Relaxed crystal structures

RbTaTeO6 (Imma), relaxed in r2SCAN:
{"group": "Imma", "cell": {"a": 7.327, "b": 7.216, "c": 10.286}, "sites": [["Rb", "4e", 0, 0.25, 0.6215], ["Te", "4a", 0, 0, 0], ["Ta", "4c", 0.25, 0.25, 0.25], ["O", "4e", 0, 0.25, 0.9292], ["O", "4e", 0, 0.25, 0.3147], ["O", "16j", 0.1867, 0.0546, 0.1222]]}

YBiTeO6 (P212121), relaxed in r2SCAN:
{"group": "P2_12_12_1", "cell": {"a": 5.381, "b": 9.366, "c": 10.114}, "sites": [["Te", "4a", -0.0121, 0.0054, 0.1256], ["Y", "4a", -0.0129, 0.3931, 0.0587], ["Bi", "4a", 0.5326, 0.6984, 0.1555], ["O", "4a", 0.1927, 0.0341, 0.2809], ["O", "4a", 0.1354, 0.1685, 0.0418], ["O", "4a", 0.2462, 0.8955, 0.0386], ["O", "4a", 0.7945, -0.0498, 0.9709], ["O", "4a", 0.707, 0.1295, 0.1617], ["O", "4a", 0.862, 0.8532, 0.2298]]}

AgTaTeO6 (Imma), relaxed in r2SCAN:
{"group": "Imma", "cell": {"a": 7.182, "b": 7.313, "c": 10.334}, "sites": [["Ag", "4c", 0.25, 0.25, 0.25], ["Ta", "4a", 0, 0, 0], ["Te", "4d", 0.25, 0.25, 0.75], ["O", "4e", 0, 0.25, 0.068], ["O", "4e", 0, 0.25, 0.6817], ["O", "16j", 0.1936, 0.0614, 0.8713]]}

NaTaTeO6 (Imma), relaxed in r2SCAN:
{"group": "Imma", "cell": {"a": 7.221, "b": 7.291, "c": 10.272}, "sites": [["Na", "4c", 0.25, 0.25, 0.25], ["Ta", "4a", 0, 0, 0], ["Te", "4d", 0.25, 0.25, 0.75], ["O", "4e", 0, 0.25, 0.0709], ["O", "4e", 0, 0.25, 0.6813], ["O", "16j", 0.1932, 0.0608, 0.8711]]}

PbTiTeO6 (Pna21), relaxed in r2SCAN:
{"group": "Pna2_1", "cell": {"a": 10.71, "b": 5.703, "c": 7.505}, "sites": [["Pb", "4a", 0.4631, 0.044, 0.265], ["Ti", "4a", 0.3549, 0.5425, 0.5138], ["Te", "4a", 0.3573, 0.5396, 1.0111], ["O", "4a", 0.289, 0.859, 0.4697], ["O", "4a", 0.2751, 0.8337, 0.06], ["O", "4a", 0.5272, 0.7154, 0.4792], ["O", "4a", 0.5151, 0.7066, 0.045], ["O", "4a", 0.6364, 0.3711, 0.2652], ["O", "4a", 0.3511, 0.4681, 0.2611]]}

AgTaTeO6 (Pna21), relaxed in r2SCAN:
{"group": "Pna2_1", "cell": {"a": 11.159, "b": 5.623, "c": 7.483}, "sites": [["Ag", "4a", 0.496, 0.0291, 0.27], ["Ta", "4a", 0.3548, 0.5157, 0.5201], ["Te", "4a", 0.3646, 0.5138, 0.0203], ["O", "4a", 0.2604, 0.7924, 0.4726], ["O", "4a", 0.2576, 0.7705, 0.0688], ["O", "4a", 0.5102, 0.7178, 0.4848], ["O", "4a", 0.5022, 0.7169, 0.056], ["O", "4a", 0.637, 0.3985, 0.2744], ["O", "4a", 0.358, 0.4292, 0.2666]]}

AgSbTeO6 (Pna21), relaxed in r2SCAN:
{"group": "Pna2_1", "cell": {"a": 10.898, "b": 5.565, "c": 7.424}, "sites": [["Ag", "4a", 0.4662, 0.0339, 0.27], ["Sb", "4a", 0.3601, 0.5431, 0.5204], ["Te", "4a", 0.3603, 0.5429, 0.0187], ["O", "4a", 0.2796, 0.8515, 0.4623], ["O", "4a", 0.2787, 0.8361, 0.0801], ["O", "4a", 0.5219, 0.7172, 0.478], ["O", "4a", 0.5146, 0.7177, 0.0608], ["O", "4a", 0.6328, 0.35, 0.2736], ["O", "4a", 0.3501, 0.4411, 0.2657]]}

BiTaTeO6 (Pna21), relaxed in r2SCAN:
{"group": "Pna2_1", "cell": {"a": 18.33, "b": 5.09, "c": 5.52}, "sites": [["Bi", "4a", 0.0881, 0.473, 0.97], ["Te", "4a", 0.0824, 0.0786, 0.4799], ["Ta", "4a", 0.2447, -0.0182, 0.0839], ["O", "4a", 0.1482, 0.1369, 0.1328], ["O", "4a", 0.3497, 0.8277, 0.1138], ["O", "4a", 0.029, 0.3408, 0.3119], ["O", "4a", -0.0278, 0.8348, 0.2764], ["O", "4a", 0.2205, 0.729, 0.3542], ["O", "4a", 0.285, 0.219, 0.3564]]}

LaTaO3(TeO3) (Pna21), relaxed in r2SCAN:
{"group": "Pna2_1", "cell": {"a": 16.67, "b": 5.46, "c": 5.587}, "sites": [["La", "4a", 0.0887, 0.4908, 0.97], ["Te", "4a", 0.0754, 0.0217, 0.4042], ["Ta", "4a", 0.2557, -0.0357, 0.0407], ["O", "4a", 0.1377, 0.0705, 0.1131], ["O", "4a", 0.3659, 0.8897, 0.0535], ["O", "4a", 0.0037, 0.2488, 0.2667], ["O", "4a", 0.0167, 0.7583, 0.2577], ["O", "4a", 0.2337, 0.718, 0.3134], ["O", "4a", 0.2818, 0.2083, 0.3284]]}

LuBiTeO6 (P212121), relaxed in r2SCAN:
{"group": "P2_12_12_1", "cell": {"a": 5.247, "b": 9.187, "c": 10.017}, "sites": [["Te", "4a", 0.9577, -0.003, 0.1513], ["Bi", "4a", 0.9797, 0.3965, 0.0366], ["Lu", "4a", 0.5365, 0.7133, 0.1307], ["O", "4a", 0.175, 0.047, 0.2976], ["O", "4a", 0.0592, 0.1419, 0.0242], ["O", "4a", 0.2284, 0.8783, 0.0726], ["O", "4a", 0.7542, 0.903, 1.011], ["O", "4a", 0.6876, 0.1318, 0.1953], ["O", "4a", 0.8088, 0.8502, 0.2612]]}

NdBiTeO6 (P212121), relaxed in r2SCAN:
{"group": "P2_12_12_1", "cell": {"a": 5.481, "b": 9.347, "c": 10.176}, "sites": [["Te", "4a", 0.9602, 0.0041, 0.1439], ["Bi", "4a", 0.9795, 0.3945, 0.0459], ["Nd", "4a", 0.5288, 0.7177, 0.1374], ["O", "4a", 0.1696, 0.0478, 0.2893], ["O", "4a", 0.0761, 0.1479, 0.0244], ["O", "4a", 0.2095, 0.8812, 0.0676], ["O", "4a", 0.7505, 0.9168, 0.0096], ["O", "4a", 0.7045, 0.1387, 0.1825], ["O", "4a", 0.8188, 0.8626, 0.2585]]}

HgThTeO6 (P212121), relaxed in PBEsol:
{"group": "P2_12_12_1", "cell": {"a": 5.361, "b": 8.977, "c": 10.954}, "sites": [["Te", "4a", 1.0229, 0.0197, 0.1443], ["Th", "4a", 1.0199, 0.4127, 0.053], ["Hg", "4a", 0.5065, 0.7213, 0.1767], ["O", "4a", 0.186, 0.0645, 0.3012], ["O", "4a", 0.2119, 0.182, 0.0678], ["O", "4a", 0.3153, 0.9058, 0.0915], ["O", "4a", 0.8698, 0.9575, -0.008], ["O", "4a", 0.7618, 0.1711, 0.1465], ["O", "4a", 0.8454, 0.8831, 0.2424]]}

BiScTeO6 (P212121), relaxed in PBEsol:
{"group": "P2_12_12_1", "cell": {"a": 5.185, "b": 9.008, "c": 10.26}, "sites": [["Te", "4a", 1.0135, 0.0035, 0.1257], ["Sc", "4a", 1.0193, 0.3564, 0.0925], ["Bi", "4a", 0.4981, 0.6883, 0.1589], ["O", "4a", 0.2102, -0.0063, 0.2868], ["O", "4a", 0.2445, 0.1574, 0.0571], ["O", "4a", 0.2115, 0.8481, 0.0434], ["O", "4a", 0.8008, 0.9944, 0.9696], ["O", "4a", 0.8149, 0.1747, 0.175], ["O", "4a", 0.7888, 0.8743, 0.2219]]}

PbThTeO6 (P212121), relaxed in PBEsol:
{"group": "P2_12_12_1", "cell": {"a": 5.396, "b": 9.481, "c": 10.452}, "sites": [["Te", "4a", 0.9597, -0.0081, 0.1509], ["Pb", "4a", 0.99, 0.3824, 0.0366], ["Th", "4a", 0.5366, 0.7056, 0.1341], ["O", "4a", 0.1806, 0.0393, 0.2883], ["O", "4a", 0.0514, 0.1264, 0.0253], ["O", "4a", 0.2162, 0.8644, 0.076], ["O", "4a", 0.7528, 0.8978, 0.0177], ["O", "4a", 0.7011, 0.1224, 0.205], ["O", "4a", 0.8102, 0.8469, 0.255]]}

PbThTeO6 (P212121), relaxed in r2SCAN:
{"group": "P2_12_12_1", "cell": {"a": 5.411, "b": 9.505, "c": 10.492}, "sites": [["Te", "4a", 0.9596, -0.0089, 0.1506], ["Pb", "4a", 0.9898, 0.3808, 0.0376], ["Th", "4a", 0.5352, 0.705, 0.135], ["O", "4a", 0.1794, 0.0384, 0.2865], ["O", "4a", 0.0524, 0.1244, 0.0263], ["O", "4a", 0.2125, 0.8638, 0.0773], ["O", "4a", 0.7523, 0.8994, 0.0188], ["O", "4a", 0.7048, 0.1214, 0.2045], ["O", "4a", 0.8106, 0.8478, 0.2545]]}

PbCeTeO6 (P212121), relaxed in PBEsol:
{"group": "P2_12_12_1", "cell": {"a": 5.311, "b": 9.424, "c": 10.349}, "sites": [["Te", "4a", 0.9601, -0.0102, 0.1541], ["Pb", "4a", 0.9884, 0.3858, 0.0325], ["Ce", "4a", 0.5379, 0.7062, 0.1323], ["O", "4a", 0.1804, 0.0388, 0.2941], ["O", "4a", 0.0463, 0.1288, 0.0294], ["O", "4a", 0.2243, 0.8668, 0.0773], ["O", "4a", 0.755, 0.8956, 0.0175], ["O", "4a", 0.6932, 0.12, 0.2113], ["O", "4a", 0.807, 0.8421, 0.2563]]}

PbCeTeO6 (Pna21), relaxed in PBEsol:
{"group": "Pna2_1", "cell": {"a": 11.836, "b": 5.722, "c": 7.963}, "sites": [["Pb", "4a", 0.4586, 0.0586, 0.275], ["Ce", "4a", 0.3475, 0.5544, 0.535], ["Te", "4a", 0.3708, 0.552, 0.0324], ["O", "4a", 0.2688, 0.895, 0.4834], ["O", "4a", 0.2963, 0.8391, 0.0948], ["O", "4a", 0.5311, 0.7201, 0.499], ["O", "4a", 0.5138, 0.7211, 0.0689], ["O", "4a", 0.6204, 0.3456, 0.3007], ["O", "4a", 0.3607, 0.45, 0.2658]]}

LaBiTeO6 (P212121), relaxed in r2SCAN:
{"group": "P2_12_12_1", "cell": {"a": 5.302, "b": 9.238, "c": 10.964}, "sites": [["Te", "4a", 0.9442, 0.0122, 0.1561], ["La", "4a", 0.9699, 0.4025, 0.0405], ["Bi", "4a", 0.5256, 0.7315, 0.1563], ["O", "4a", 0.1151, 0.0775, 0.2984], ["O", "4a", 0.0652, 0.1489, 0.0374], ["O", "4a", 0.2346, 0.8999, 0.1091], ["O", "4a", 0.7528, 0.9131, 0.0315], ["O", "4a", 0.6728, 0.1583, 0.1702], ["O", "4a", 0.7684, 0.8796, 0.2664]]}

LaBiTeO6 (P212121), relaxed in r2SCAN:
{"group": "P2_12_12_1", "cell": {"a": 5.56, "b": 9.392, "c": 10.253}, "sites": [["Te", "4a", 0.9638, 0.0063, 0.141], ["Bi", "4a", 0.981, 0.3947, 0.0498], ["La", "4a", 0.5242, 0.7197, 0.142], ["O", "4a", 0.1697, 0.0473, 0.2869], ["O", "4a", 0.0855, 0.151, 0.0262], ["O", "4a", 0.2071, 0.8826, 0.0659], ["O", "4a", 0.754, 0.9223, 0.0078], ["O", "4a", 0.7131, 0.1411, 0.1792], ["O", "4a", 0.8231, 0.8659, 0.2559]]}
